Relaxed surfaces of Sc20O19 (I4/m)

Miller indices refer to the conventional cell with roughly a = 10.0 Å, c = 9.0 Å. A slab's termination, or an adsorbate's site, needn't be the most stable one. Unless it was free, the lattice is the bulk crystal's, which may come from another functional.

A (001) slab with Sc30O16 beyond the crystal's formula (54 O and 70 Sc atoms), relaxed in r2SCAN:
124
Lattice="9.9536 0 0 0 9.9536 0 0 0 28.2436" pbc="T T F"
O 0 0 7.264
O 5.988 1.91 7.324
O 3.966 8.043 7.324
Sc 4.027 2.945 7.442
Sc 6.937 3.906 7.44
Sc 0 4.977 7.426
Sc 3.017 6.048 7.44
Sc 5.926 7.009 7.442
Sc 4.977 0 7.455
Sc 7.973 0.958 7.477
Sc 0.98 1.925 7.454
Sc 8.974 8.029 7.454
Sc 1.981 8.995 7.477
Sc 0 0 9.534
Sc 1.994 3.992 9.515
Sc 4.977 4.977 9.534
Sc 7.959 5.962 9.515
Sc 2.955 1.009 9.619
Sc 5.967 2.005 9.553
Sc 8.974 2.986 9.572
Sc 0.98 6.968 9.572
Sc 3.986 7.948 9.553
Sc 6.998 8.944 9.619
O 7.933 1.003 9.745
O 2.02 8.951 9.745
O 4.977 0 9.753
O 0.992 1.997 9.755
O 3.989 2.975 9.756
O 6.962 3.963 9.76
O 0 4.977 9.755
O 2.991 5.991 9.76
O 5.964 6.978 9.756
O 8.962 7.957 9.755
Sc 4.977 0 11.902
O 3.019 1.009 11.874
Sc 7.953 1.005 11.916
Sc 0.997 2.002 11.913
O 5.949 1.996 11.868
Sc 3.97 2.995 11.894
O 8.947 3.022 11.86
O 1.999 4.002 11.87
Sc 6.963 3.968 11.894
Sc 0 4.977 11.889
O 4.977 4.977 11.867
Sc 2.991 5.986 11.894
O 7.955 5.952 11.87
O 1.007 6.931 11.86
Sc 5.983 6.959 11.894
O 4.005 7.957 11.868
Sc 8.956 7.952 11.913
Sc 2 8.948 11.916
O 6.934 8.945 11.874
Sc 0 0 14.065
O 4.977 0 14.123
Sc 2.945 0.984 14.104
Sc 5.968 2.036 14.142
O 3.965 2.942 14.085
Sc 8.963 2.941 14.102
Sc 2.032 3.993 14.14
O 7.01 3.973 14.084
O 0 4.977 14.121
O 2.943 5.981 14.084
Sc 7.922 5.961 14.14
Sc 0.991 7.012 14.102
O 5.988 7.012 14.085
Sc 3.986 7.918 14.142
Sc 7.008 8.97 14.104
O 7.92 1.004 14.16
O 1.012 2.035 14.159
Sc 4.977 4.977 14.179
O 8.942 7.919 14.159
O 2.034 8.95 14.16
Sc 1.007 1.982 16.349
Sc 3.98 2.975 16.331
Sc 6.977 3.972 16.328
Sc 0 4.977 16.342
Sc 2.977 5.982 16.328
Sc 5.974 6.979 16.331
Sc 8.947 7.972 16.349
O 0 0 16.377
Sc 4.977 0 16.354
O 2.978 0.975 16.373
Sc 7.968 1.009 16.35
O 5.984 1.954 16.384
O 8.981 2.981 16.376
O 1.957 3.968 16.37
O 7.996 5.986 16.37
O 0.972 6.973 16.376
O 3.97 7.999 16.384
Sc 1.986 8.945 16.35
O 6.976 8.979 16.373
O 4.977 0 18.488
O 7.968 1.014 18.483
O 0.988 2.001 18.488
O 3.985 2.98 18.489
O 6.997 3.974 18.498
O 0 4.977 18.49
O 2.957 5.98 18.498
O 5.969 6.974 18.489
O 8.966 7.952 18.488
O 1.986 8.939 18.483
Sc 2.021 3.968 18.625
Sc 7.932 5.986 18.625
Sc 0 0 18.71
Sc 2.982 0.985 18.729
Sc 5.957 1.991 18.672
Sc 8.963 2.971 18.69
Sc 4.977 4.977 18.71
Sc 0.991 6.982 18.69
Sc 3.997 7.963 18.672
Sc 6.971 8.968 18.729
Sc 4.977 0 20.817
Sc 7.994 1.071 20.804
Sc 0.95 2.032 20.802
Sc 3.997 3.052 20.79
Sc 6.958 4.018 20.766
Sc 0 4.977 20.788
Sc 2.996 5.935 20.766
Sc 5.956 6.902 20.79
Sc 9.004 7.922 20.802
Sc 1.96 8.883 20.804
O 8.942 3.067 20.919
O 1.011 6.887 20.919
O 4.977 4.977 20.98

A (001) slab (57 O and 60 Sc atoms), relaxed in r2SCAN with the first 39 atoms held:
117
Lattice="9.9536 0 0 0 9.9536 0 0 0 26.0537" pbc="T T F"
Sc 0 0 11.905
O 4.977 0 11.932
Sc 2.93 0.98 11.908
O 3.963 2.929 11.898
Sc 8.973 2.93 11.908
O 7.025 3.963 11.898
O 0 4.977 11.932
O 2.929 5.991 11.898
Sc 0.98 7.023 11.908
O 5.991 7.025 11.898
Sc 7.023 8.973 11.908
O 7.906 1.014 11.966
O 1.014 2.048 11.966
Sc 5.957 2.047 11.955
Sc 2.047 3.997 11.955
Sc 4.977 4.977 11.959
Sc 7.907 5.957 11.955
Sc 3.997 7.907 11.955
O 8.94 7.906 11.966
O 2.048 8.94 11.966
O 0 0 14.156
Sc 4.977 0 14.156
O 2.993 0.975 14.156
Sc 7.985 1.012 14.156
O 5.984 1.934 14.156
Sc 1.012 1.968 14.156
Sc 3.979 3.011 14.156
O 8.978 2.993 14.156
O 1.934 3.97 14.156
Sc 6.943 3.979 14.156
Sc 0 4.977 14.156
Sc 3.011 5.975 14.156
O 8.02 5.984 14.156
Sc 5.975 6.943 14.156
O 0.975 6.961 14.156
O 3.97 8.02 14.156
Sc 8.941 7.985 14.156
Sc 1.968 8.941 14.156
O 6.961 8.978 14.156
O 7.915 1.009 7.371
O 1.009 2.038 7.371
O 8.945 7.915 7.371
O 2.038 8.945 7.371
Sc 0 0 7.517
O 4.977 0 7.497
Sc 5.971 1.996 7.537
O 3.972 2.97 7.497
Sc 1.996 3.983 7.537
O 6.984 3.972 7.497
O 0 4.977 7.497
Sc 4.977 4.977 7.486
O 2.97 5.981 7.497
Sc 7.957 5.971 7.537
O 5.981 6.984 7.497
Sc 3.983 7.957 7.537
Sc 2.91 0.981 7.567
Sc 8.972 2.91 7.567
Sc 0.981 7.044 7.567
Sc 7.044 8.972 7.567
Sc 4.977 0 9.706
O 3.055 1.012 9.715
Sc 7.993 0.994 9.693
Sc 0.994 1.961 9.693
O 5.954 1.981 9.71
Sc 3.964 3.016 9.704
O 8.941 3.055 9.715
O 1.981 4 9.71
Sc 6.937 3.964 9.704
Sc 0 4.977 9.706
O 4.977 4.977 9.681
Sc 3.016 5.989 9.704
O 7.973 5.954 9.71
O 1.012 6.898 9.715
Sc 5.989 6.937 9.704
O 4 7.973 9.71
Sc 8.959 7.993 9.693
O 6.898 8.941 9.715
Sc 1.961 8.959 9.693
O 7.915 1.001 16.329
O 1.001 2.039 16.329
O 8.953 7.915 16.329
O 2.039 8.953 16.329
Sc 0 0 16.426
O 4.977 0 16.359
Sc 2.933 0.992 16.43
Sc 5.975 2.039 16.392
O 3.98 2.939 16.367
Sc 8.962 2.933 16.43
Sc 2.039 3.979 16.392
O 7.015 3.98 16.367
O 0 4.977 16.359
Sc 4.977 4.977 16.431
O 2.939 5.974 16.367
Sc 7.915 5.975 16.392
Sc 0.992 7.021 16.43
O 5.974 7.015 16.367
Sc 3.979 7.915 16.392
Sc 7.021 8.962 16.43
Sc 4.977 0 18.501
Sc 7.961 1.015 18.548
Sc 1.015 1.992 18.548
Sc 3.972 3.001 18.505
Sc 6.952 3.972 18.505
Sc 0 4.977 18.501
Sc 3.001 5.982 18.505
Sc 5.982 6.952 18.505
Sc 8.938 7.961 18.548
Sc 1.992 8.938 18.548
O 3.031 1 18.667
O 5.952 1.98 18.651
O 8.954 3.031 18.667
O 1.98 4.002 18.651
O 4.977 4.977 18.714
O 7.973 5.952 18.651
O 1 6.922 18.667
O 4.002 7.973 18.651
O 6.922 8.954 18.667

A (120) slab (95 O and 100 Sc atoms), relaxed in r2SCAN:
195
Lattice="8.8957 0 0 0 22.2568 0 0 0 23.9215" pbc="T T F"
O 2.18 4.445 7.344
O 6.716 4.445 7.344
O 4.448 6.716 7.346
O 4.448 2.188 7.359
O 2.246 8.859 7.441
O 6.649 8.859 7.441
O 4.448 11.105 7.399
O 2.252 13.411 7.388
O 6.644 13.411 7.388
O 0 15.613 7.429
O 4.448 15.581 7.431
O 2.218 17.797 7.409
O 6.678 17.797 7.409
O 0 20.06 7.428
O 4.448 20.067 7.439
O 2.222 0.009 7.48
O 6.673 0.009 7.48
O 0 2.21 7.462
Sc 4.448 4.449 7.509
O 0 6.668 7.46
Sc 0 -0.002 7.584
Sc 4.448 0.02 7.597
Sc 2.267 2.269 7.619
Sc 6.629 2.269 7.619
Sc 0 4.434 7.613
Sc 2.27 6.623 7.614
Sc 6.625 6.623 7.614
Sc 0 8.88 7.561
Sc 4.448 8.895 7.604
Sc 2.236 11.147 7.563
Sc 6.659 11.147 7.563
Sc 4.448 13.341 7.591
Sc 0 13.385 7.56
Sc 2.224 15.6 7.602
Sc 6.671 15.6 7.602
Sc 0 17.844 7.593
Sc 4.448 17.829 7.615
Sc 2.226 20.009 7.59
Sc 6.669 20.009 7.59
Sc 4.448 11.166 9.649
Sc 2.197 13.307 9.635
Sc 6.699 13.307 9.635
O 0 0.034 9.736
Sc 4.448 2.248 9.674
Sc 0 2.255 9.695
Sc 2.264 4.457 9.67
Sc 6.632 4.457 9.67
Sc 4.448 6.623 9.672
Sc 0 6.654 9.678
Sc 2.2 8.937 9.657
Sc 6.696 8.937 9.657
Sc 0 11.142 9.67
O 4.448 13.398 9.749
Sc 0 15.572 9.667
Sc 4.448 15.603 9.671
Sc 2.215 17.849 9.677
Sc 6.68 17.849 9.677
Sc 0 20.019 9.685
Sc 4.448 19.992 9.68
Sc 2.214 22.248 9.705
Sc 6.682 22.248 9.705
O 2.195 2.192 9.785
O 6.701 2.192 9.785
O 0 4.46 9.778
O 2.192 6.733 9.771
O 6.703 6.733 9.771
O 0 8.863 9.789
O 4.448 8.904 9.772
O 2.256 11.109 9.82
O 6.64 11.109 9.82
O 0 13.392 9.805
O 2.227 15.576 9.786
O 6.668 15.576 9.786
O 0 17.761 9.759
O 4.448 17.785 9.808
O 2.244 20.065 9.76
O 6.652 20.065 9.76
O 4.448 22.235 9.771
Sc 2.234 2.243 11.943
Sc 6.662 2.243 11.943
Sc 2.25 6.64 11.925
Sc 6.646 6.64 11.925
O 4.448 11.088 11.918
Sc 4.448 13.331 11.93
O 2.201 13.371 11.911
O 6.695 13.371 11.911
O 4.448 15.596 11.924
Sc 0 0.008 11.958
O 2.246 0.034 11.969
O 6.65 0.034 11.969
O 4.448 2.21 11.997
O 0 2.253 11.971
O 2.201 4.434 12.011
O 6.695 4.434 12.011
Sc 0 4.475 11.95
Sc 4.448 4.475 11.992
O 0 6.693 11.957
O 4.448 6.717 12.003
Sc 0 8.903 11.961
O 2.225 8.903 11.961
Sc 4.448 8.903 11.961
O 6.671 8.903 11.961
O 0 11.112 11.965
Sc 2.25 11.166 11.997
Sc 6.646 11.166 11.997
Sc 0 13.331 11.971
O 0 15.553 11.951
Sc 2.234 15.562 11.978
Sc 6.662 15.562 11.978
Sc 0 17.797 11.964
O 2.246 17.771 11.953
Sc 4.448 17.817 11.971
O 6.65 17.771 11.953
Sc 2.208 20.031 11.961
O 4.448 20.031 11.961
Sc 6.688 20.031 11.961
Sc 4.448 22.246 11.95
O 4.448 0.02 14.114
O 2.227 2.23 14.136
O 6.668 2.23 14.136
O 0 4.414 14.117
O 2.256 6.697 14.101
O 6.64 6.697 14.101
O 0 8.942 14.132
O 4.448 8.901 14.15
O 0 13.345 14.143
O 2.195 15.614 14.136
O 6.701 15.614 14.136
O 0 0.045 14.162
O 4.448 4.408 14.172
O 2.192 11.073 14.15
O 6.703 11.073 14.15
Sc 0 11.151 14.244
Sc 4.448 11.183 14.25
Sc 0 15.55 14.226
Sc 4.448 15.557 14.247
O 0 17.772 14.185
Sc 2.214 17.814 14.217
O 4.448 17.827 14.151
Sc 6.682 17.814 14.217
Sc 0 20.044 14.236
O 2.244 19.998 14.161
O 6.652 19.998 14.161
Sc 4.448 20.071 14.242
Sc 2.215 22.213 14.245
Sc 6.68 22.213 14.245
Sc 0 2.233 14.255
Sc 4.448 2.203 14.251
Sc 2.197 4.498 14.287
Sc 6.699 4.498 14.287
Sc 4.448 6.64 14.272
Sc 0 6.664 14.251
Sc 2.2 8.868 14.264
Sc 6.696 8.868 14.264
Sc 2.264 13.349 14.252
Sc 6.632 13.349 14.252
Sc 2.224 2.205 16.319
Sc 6.671 2.205 16.319
Sc 4.448 4.465 16.33
Sc 4.448 8.911 16.318
Sc 2.27 11.182 16.307
Sc 6.625 11.182 16.307
Sc 0 13.372 16.308
Sc 2.267 15.537 16.302
Sc 6.629 15.537 16.302
Sc 0 17.807 16.338
Sc 4.448 17.785 16.325
Sc 2.226 20.053 16.332
Sc 6.669 20.053 16.332
Sc 0 22.218 16.329
Sc 4.448 22.233 16.306
Sc 0 4.42 16.362
Sc 2.236 6.658 16.358
Sc 6.659 6.658 16.358
Sc 0 8.925 16.36
Sc 4.448 13.356 16.412
O 2.222 17.796 16.441
O 6.673 17.796 16.441
O 2.218 0.008 16.512
O 6.678 0.008 16.512
O 0 2.192 16.492
O 4.448 2.224 16.491
O 2.252 4.394 16.533
O 6.644 4.394 16.533
O 4.448 6.701 16.523
O 2.246 8.946 16.48
O 6.649 8.946 16.48
O 0 11.137 16.461
O 0 15.596 16.459
O 0 20.002 16.493
O 4.448 19.996 16.482
O 4.448 11.089 16.576
O 2.18 13.36 16.577
O 6.716 13.36 16.577
O 4.448 15.617 16.563

A (103) slab (76 O and 80 Sc atoms), relaxed in r2SCAN with the first 59 atoms held:
156
Lattice="9.9536 0 0 -4.9768 15.5788 0 0 0 26.086" pbc="T T F"
Sc 0.998 10.153 10.957
O 5.952 10.171 10.962
O 0 2.865 11.106
Sc 4.977 2.857 11.132
O -1.007 11.185 11.264
Sc 3.965 11.153 11.254
O 2.929 3.846 11.363
Sc 7.907 3.797 11.408
Sc -3.008 12.069 11.527
O 1.984 12.104 11.538
Sc 0.98 4.833 11.668
O 5.991 4.837 11.658
Sc 0 13.039 11.816
O 4.977 13.039 11.816
O -1.014 5.662 11.975
Sc 3.997 5.666 11.965
O -1.984 13.974 12.095
Sc 3.008 14.009 12.105
Sc 7.023 6.702 12.224
O 2.048 6.653 12.27
Sc -3.965 14.925 12.378
O 1.007 14.892 12.369
Sc 0 7.642 12.501
O 4.977 7.634 12.527
Sc 3.979 0.346 12.676
O 8.978 0.328 12.671
O -2.048 8.597 12.849
Sc 2.93 8.581 12.784
O 1.934 1.265 12.95
Sc 6.943 1.273 12.952
O 1.014 9.587 13.144
Sc 5.957 9.589 13.134
Sc 0 2.23 13.237
Sc -0.98 10.449 13.341
O 3.963 10.451 13.33
Sc 3.011 3.186 13.522
O 8.02 3.195 13.525
O -2.929 11.442 13.626
Sc 2.047 11.458 13.69
O 0.975 4.131 13.804
Sc 5.975 4.114 13.799
O 0 12.404 13.948
Sc 4.977 12.396 13.973
Sc -1.012 5.113 14.096
O 3.97 5.146 14.106
O 2.929 13.386 14.205
Sc -2.047 13.337 14.25
Sc 1.968 6.029 14.369
O 6.961 6.065 14.38
O -3.963 14.376 14.5
Sc 0.98 14.372 14.51
O 0 6.999 14.658
Sc 4.977 6.999 14.658
O -1.014 15.201 14.817
Sc 3.997 15.205 14.807
O 2.993 7.934 14.937
Sc -1.968 7.97 14.947
O 7.025 0.613 15.112
Sc 2.047 0.662 15.066
Sc 0.901 6.282 7.562
O 5.87 6.351 7.634
Sc -0.112 14.469 7.644
O -0.969 7.211 7.723
Sc 3.99 7.064 7.766
O 2.025 8.076 7.878
Sc 2.954 15.391 7.911
O -1.947 15.454 7.904
Sc 7.067 7.944 8.048
O 5.918 0.734 8.056
Sc 1.074 0.621 8.169
Sc 0.042 8.972 8.343
O 4.964 8.966 8.256
O 8.973 1.66 8.355
Sc 4.013 1.637 8.546
O -2.036 9.885 8.484
Sc 2.947 9.823 8.657
O 1.97 2.508 8.786
Sc 6.957 2.49 8.792
O 1.027 10.841 8.839
Sc 5.976 10.786 8.904
Sc -0.023 3.454 8.951
O 4.976 3.523 8.972
Sc -1.008 11.688 9.098
O 3.98 11.715 9.141
Sc 2.943 4.441 9.184
Sc 1.968 12.709 9.244
O 7.958 4.401 9.315
Sc 6.004 5.35 9.414
O -3.001 12.669 9.438
O 0.979 5.336 9.552
Sc 4.971 13.641 9.578
O -0.012 13.673 9.705
O 4.041 6.33 9.835
Sc -0.98 6.368 9.804
Sc -2.03 14.566 9.91
O 2.979 14.557 9.993
Sc 2 7.293 10.086
O 6.925 7.296 10.074
Sc 5.993 0.023 10.224
O 1.019 0.02 10.264
Sc 4.982 8.274 10.393
O 3.963 0.902 10.528
Sc 8.949 0.901 10.475
O 3.041 9.242 10.704
Sc -1.981 9.253 10.704
O 7.003 1.911 10.844
Sc 2.042 1.915 10.88
O 5.984 8.85 15.174
Sc 1.013 8.884 15.177
O 0.009 1.596 15.349
Sc 4.983 1.58 15.349
Sc 3.998 9.85 15.507
O -0.973 9.877 15.481
Sc 7.918 2.535 15.626
O 2.963 2.551 15.665
Sc -3.052 10.824 15.869
O 1.961 10.79 15.85
O 5.979 3.541 16.006
Sc 1.001 3.554 15.982
Sc 0.013 11.803 16.119
O -1.035 4.454 16.219
Sc 3.987 4.45 16.235
O -1.942 12.735 16.36
O 2.034 5.431 16.476
Sc 3.01 12.775 16.472
Sc 6.958 5.447 16.633
O 0.998 13.71 16.588
O 4.983 6.389 16.741
Sc -3.922 13.722 16.74
Sc 0.063 6.365 16.903
Sc -0.991 14.674 16.969
O 3.986 14.666 16.97
O 1.974 0.046 17.146
Sc 6.98 0.013 17.136
O -1.99 7.292 17.062
Sc 2.994 7.325 17.126
O 0.995 8.329 17.273
Sc 5.978 8.318 17.253
Sc -0.003 0.964 17.381
O 4.99 0.943 17.54
Sc -1.055 9.182 17.516
Sc 2.964 1.862 17.672
O 3.943 9.119 17.718
O 7.972 1.868 17.796
Sc 1.937 10.201 17.892
Sc 5.918 2.882 18.009
O 1.01 2.75 18.092
O -2.949 10.035 18.075
O -0.029 10.935 18.134
O 3.166 11.747 18.241
O 3.95 3.62 18.286
Sc -0.988 3.766 18.291
Sc 4.997 10.922 18.306
O 7.091 4.474 18.445
Sc -1.895 11.896 18.394
Sc 2.074 4.595 18.549

A (130) slab (76 O and 80 Sc atoms), relaxed in r2SCAN with the first 57 atoms held:
156
Lattice="8.8957 0 0 -4.4479 15.738 0 0 0 27.1759" pbc="T T F"
Sc 2.2 5.004 11.275
Sc 6.695 5.004 11.275
O 2.258 2.833 11.482
O 6.638 2.833 11.482
Sc 0 2.823 11.565
Sc 4.448 2.81 11.558
O 0 0.579 11.828
O 4.448 0.617 11.874
Sc 2.2 0.678 11.889
Sc 6.695 0.678 11.889
O -2.224 14.164 12.171
Sc 0 14.164 12.171
O 2.224 14.164 12.171
Sc 4.448 14.164 12.171
Sc -2.247 11.913 12.454
Sc 2.247 11.913 12.454
O 0 11.973 12.469
O 4.448 12.011 12.515
Sc 0 9.781 12.785
Sc 4.448 9.768 12.778
O -2.19 9.757 12.861
O 2.19 9.757 12.861
O 0 7.571 13.128
Sc 2.247 7.586 13.067
Sc 6.648 7.586 13.067
O 4.448 7.525 13.166
Sc 0 5.328 13.42
Sc 4.448 5.335 13.407
O 2.258 5.411 13.431
O 6.638 5.411 13.431
Sc 2.197 3.148 13.745
O 4.448 3.148 13.745
Sc 6.699 3.148 13.745
O 2.258 0.884 14.06
O 6.638 0.884 14.06
Sc 0 0.967 14.07
Sc 4.448 0.96 14.083
O 0 14.508 14.325
Sc -2.2 14.447 14.423
Sc 2.2 14.447 14.423
O 4.448 14.462 14.362
O -2.258 12.276 14.629
O 2.258 12.276 14.629
Sc 0 12.265 14.712
Sc 4.448 12.253 14.705
O 0 10.022 14.975
Sc -2.2 10.121 15.036
Sc 2.2 10.121 15.036
O 4.448 10.06 15.021
O -2.224 7.869 15.319
Sc 0 7.869 15.319
O 2.224 7.869 15.319
Sc 4.448 7.869 15.319
Sc 2.2 5.617 15.602
Sc 6.695 5.617 15.602
O 4.448 5.678 15.617
O 0 5.716 15.663
Sc -2.319 15.582 7.447
Sc 2.319 15.582 7.447
O 4.448 15.459 7.496
O -2.266 13.428 7.775
O 2.266 13.428 7.775
O 4.448 11.254 7.943
Sc 4.448 13.396 7.917
Sc 0 13.455 7.855
O 0 11.275 8.069
Sc -2.269 11.256 8.216
Sc 2.269 11.256 8.216
O -2.178 9.077 8.286
O 2.178 9.077 8.286
Sc 4.448 9.105 8.443
Sc 0 9.117 8.493
O 4.448 6.865 8.59
O 0 6.917 8.704
Sc 2.275 6.977 8.809
Sc 6.621 6.977 8.809
O 2.231 4.75 9.049
O 6.665 4.75 9.049
Sc 0 4.747 9.051
Sc 4.448 4.763 9.076
Sc 2.215 2.557 9.266
Sc 6.681 2.557 9.266
O 0 2.583 9.377
O 4.448 2.602 9.439
Sc 4.448 0.393 9.466
Sc 0 0.413 9.562
O 2.194 0.326 9.687
O 6.702 0.326 9.687
Sc -2.189 13.887 9.931
Sc 2.189 13.887 9.931
O 0 13.839 10.02
O 4.448 13.873 10.002
Sc 0 11.607 10.268
Sc 4.448 11.585 10.278
O -2.179 11.7 10.314
O 2.179 11.7 10.314
Sc -2.262 9.43 10.589
O 0 9.433 10.613
Sc 2.262 9.43 10.589
O 2.181 7.174 10.927
O 6.715 7.174 10.927
Sc 0 7.257 10.917
Sc 4.448 7.259 10.905
O 4.448 5.015 11.204
O 0 5.057 11.158
Sc 0 3.48 15.949
Sc 4.448 3.481 15.924
O 2.256 3.477 15.992
O 6.64 3.477 15.992
Sc 2.201 1.306 16.224
Sc 6.695 1.306 16.224
O 0 1.233 16.301
O 4.448 1.272 16.282
Sc 4.448 14.792 16.549
Sc 0 14.782 16.561
O -2.268 14.872 16.564
O 2.268 14.872 16.564
Sc -2.193 12.605 16.883
Sc 2.193 12.605 16.883
O 4.448 12.611 16.886
O -2.272 10.295 17.205
O 2.272 10.295 17.205
Sc 0 10.435 17.206
Sc 4.448 10.416 17.203
O 0 8.196 17.539
O 4.448 8.208 17.525
O 2.233 5.923 17.741
O 6.663 5.923 17.741
Sc -2.224 8.076 17.669
Sc 2.224 8.076 17.669
Sc 0 5.888 17.896
Sc 4.448 5.911 17.911
Sc 2.209 3.755 18.122
Sc 6.687 3.755 18.122
O 0 3.743 18.211
O 4.448 3.751 18.162
Sc 0 1.577 18.397
Sc 4.448 1.575 18.389
O 2.23 1.566 18.464
O 6.666 1.566 18.464
Sc -2.173 15.07 18.683
Sc 2.173 15.07 18.683
O 4.448 15.125 18.739
O 0 15.195 18.851
Sc 4.448 12.947 19.001
Sc 0 12.952 19.008
O -2.266 12.986 19.18
O 2.266 12.986 19.18
Sc -2.17 10.835 19.268
Sc 2.17 10.835 19.268
O 4.448 10.748 19.356
O 0 10.722 19.47
Sc 0 8.588 19.678
Sc 4.448 8.585 19.687
O -2.232 8.775 19.696
O 2.232 8.775 19.696

A (141) slab (95 O and 100 Sc atoms), relaxed in r2SCAN with the first 74 atoms held:
195
Lattice="13.3494 0 0 5.1811 14.1684 0 0 0 26.4279" pbc="T T F"
O 11.923 12.754 11.048
Sc 5.241 12.759 11.082
Sc 5.173 9.647 11.195
O 11.875 9.618 11.188
Sc 5.161 6.497 11.349
O 11.899 6.516 11.343
Sc 5.207 3.332 11.432
O 11.907 3.308 11.435
Sc 5.175 0.177 11.534
O 11.867 0.196 11.527
Sc 10.358 11.234 11.635
Sc 10.374 8.03 11.718
O 3.713 8.091 11.693
O 17.046 11.231 11.661
O 3.715 4.904 11.826
Sc 10.383 4.921 11.854
Sc 10.357 1.833 11.96
O 3.689 1.853 11.988
Sc 15.567 12.812 12.11
O 8.914 9.601 12.231
Sc 15.595 9.621 12.26
Sc 15.569 6.533 12.365
O 8.888 6.55 12.393
Sc 2.229 3.424 12.502
O 8.89 3.364 12.526
Sc 2.245 0.22 12.584
O 8.906 0.224 12.558
Sc 7.428 11.278 12.685
O 14.085 11.259 12.692
Sc 7.396 8.123 12.788
O 14.045 8.146 12.784
O 14.053 4.938 12.876
Sc 7.441 4.958 12.87
O 0.727 1.837 13.031
Sc 7.429 1.808 13.025
Sc 12.543 12.864 13.137
O 5.86 12.869 13.171
O 5.928 9.706 13.275
Sc 12.603 9.706 13.275
O 5.995 6.544 13.378
Sc 12.662 6.549 13.412
O 5.947 3.408 13.518
Sc 12.595 3.436 13.525
O 5.972 0.306 13.673
Sc 12.583 0.287 13.679
Sc 4.46 11.29 13.762
O 11.161 11.267 13.765
Sc 4.428 8.135 13.864
O 11.121 8.154 13.857
Sc 4.446 1.82 14.047
O 11.134 1.881 14.023
Sc 4.43 5.024 13.965
O 11.118 5.021 13.991
Sc 9.636 12.879 14.184
O 16.317 12.863 14.156
Sc 9.61 9.792 14.29
O 16.291 9.811 14.318
Sc 9.639 6.601 14.439
O 2.986 3.391 14.561
Sc 9.667 3.411 14.589
O 2.96 0.34 14.723
Sc 9.641 0.323 14.695
Sc 14.831 11.383 14.832
O 8.159 8.182 14.888
Sc 14.848 8.178 14.914
O 8.143 11.322 14.856
O 8.157 5.049 15.022
Sc 14.849 5.067 15.015
Sc 1.468 1.913 15.117
O 8.117 1.936 15.114
Sc 6.695 12.916 15.2
O 13.306 12.897 15.206
Sc 6.683 9.766 15.354
O 13.33 9.795 15.361
Sc 8.705 11.106 7.55
Sc 8.621 4.785 7.627
Sc 8.757 7.931 7.688
O 15.281 7.931 7.779
Sc 8.773 1.648 7.913
O 1.95 4.776 7.922
O 1.959 1.629 8.034
O 7.228 6.389 8.015
O 7.271 9.521 7.994
O 7.224 12.543 7.959
Sc 14.005 12.644 7.984
O 7.231 3.212 8.109
Sc 14.099 9.515 8.074
Sc 14.102 6.362 8.189
O 7.317 0.059 8.324
Sc 14.122 3.202 8.314
Sc 0.822 0.015 8.412
Sc 5.894 11.051 8.614
O 12.603 11.091 8.574
O 12.63 4.8 8.732
Sc 5.95 7.957 8.725
O 12.621 7.994 8.704
Sc 5.974 4.82 8.846
Sc 5.975 1.678 8.934
O 12.663 1.651 8.931
Sc 11.088 9.599 8.956
Sc 11.101 12.736 8.972
O 17.833 12.717 9.022
Sc 11.106 6.398 9.137
O 4.443 9.531 9.098
Sc 11.112 3.268 9.24
O 4.469 6.401 9.24
Sc 11.129 0.1 9.3
O 4.499 0.158 9.419
O 4.476 3.261 9.36
O 9.64 11.15 9.538
Sc 16.334 11.15 9.486
Sc 2.995 8.006 9.559
Sc 3.011 4.854 9.696
O 9.679 8.041 9.675
Sc 3.027 1.66 9.827
O 9.709 1.67 9.907
O 14.848 12.733 10.034
Sc 8.164 12.757 9.969
Sc 8.169 9.6 10.091
O 14.835 9.571 10.134
Sc 8.183 6.411 10.178
O 14.828 6.437 10.192
O 1.483 3.297 10.331
Sc 8.199 3.328 10.27
O 1.458 0.184 10.425
Sc 8.173 0.177 10.418
O 6.651 11.153 10.591
Sc 13.381 11.187 10.591
O 6.654 8.03 10.742
Sc 13.352 8.025 10.736
Sc 13.284 4.907 10.833
O 6.608 4.905 10.866
Sc 13.342 1.735 10.973
O 6.672 1.757 10.971
Sc 6.62 6.649 15.451
O 13.303 6.639 15.47
Sc 6.687 3.506 15.569
O 13.354 3.484 15.57
Sc 6.747 0.334 15.71
O 13.414 0.346 15.674
O 5.185 11.372 15.834
Sc 11.836 11.387 15.8
Sc 11.841 8.213 15.985
O 5.227 8.259 16.032
O 5.225 5.068 16.138
O 5.195 1.944 16.212
Sc 11.859 5.074 16.158
Sc 11.829 1.921 16.278
Sc 3.66 9.747 16.425
O 10.376 9.836 16.413
O 10.386 12.983 16.356
Sc 17.025 13.015 16.367
O 10.332 6.684 16.505
O 10.322 3.562 16.639
Sc 3.659 6.686 16.648
Sc 3.651 3.596 16.716
Sc 3.665 0.392 16.852
O 15.585 11.346 16.879
O 15.521 8.287 17.046
Sc 8.871 11.401 16.973
Sc 8.883 8.274 17.071
O 2.208 1.991 17.185
O 2.186 5.099 17.174
Sc 8.917 5.13 17.241
Sc 8.923 1.957 17.306
O 7.412 13.033 17.313
Sc 14.116 12.965 17.445
O 7.387 6.708 17.498
Sc 14.089 6.703 17.464
Sc 14.079 9.83 17.495
O 7.389 9.851 17.451
O 7.388 3.584 17.619
Sc 14.052 3.58 17.607
Sc 0.704 0.429 17.695
O 7.401 0.418 17.811
O 12.559 11.432 17.805
Sc 5.962 11.511 17.799
Sc 5.872 8.367 18.037
Sc 5.903 5.183 18.137
O 12.669 8.332 18.063
Sc 5.917 2.025 18.22
O 12.743 5.18 18.275
O 12.801 2.036 18.432
O 4.609 10.008 18.415
Sc 11.099 13.042 18.364
O 4.735 3.599 18.509
O 4.76 6.776 18.464
Sc 11.238 6.759 18.536
Sc 11.126 9.898 18.484
O 17.979 13.018 18.514
O 4.729 0.462 18.624
Sc 11.26 3.599 18.633
O 9.925 11.472 18.768
Sc 11.417 0.452 18.921
Sc 16.495 11.45 18.853
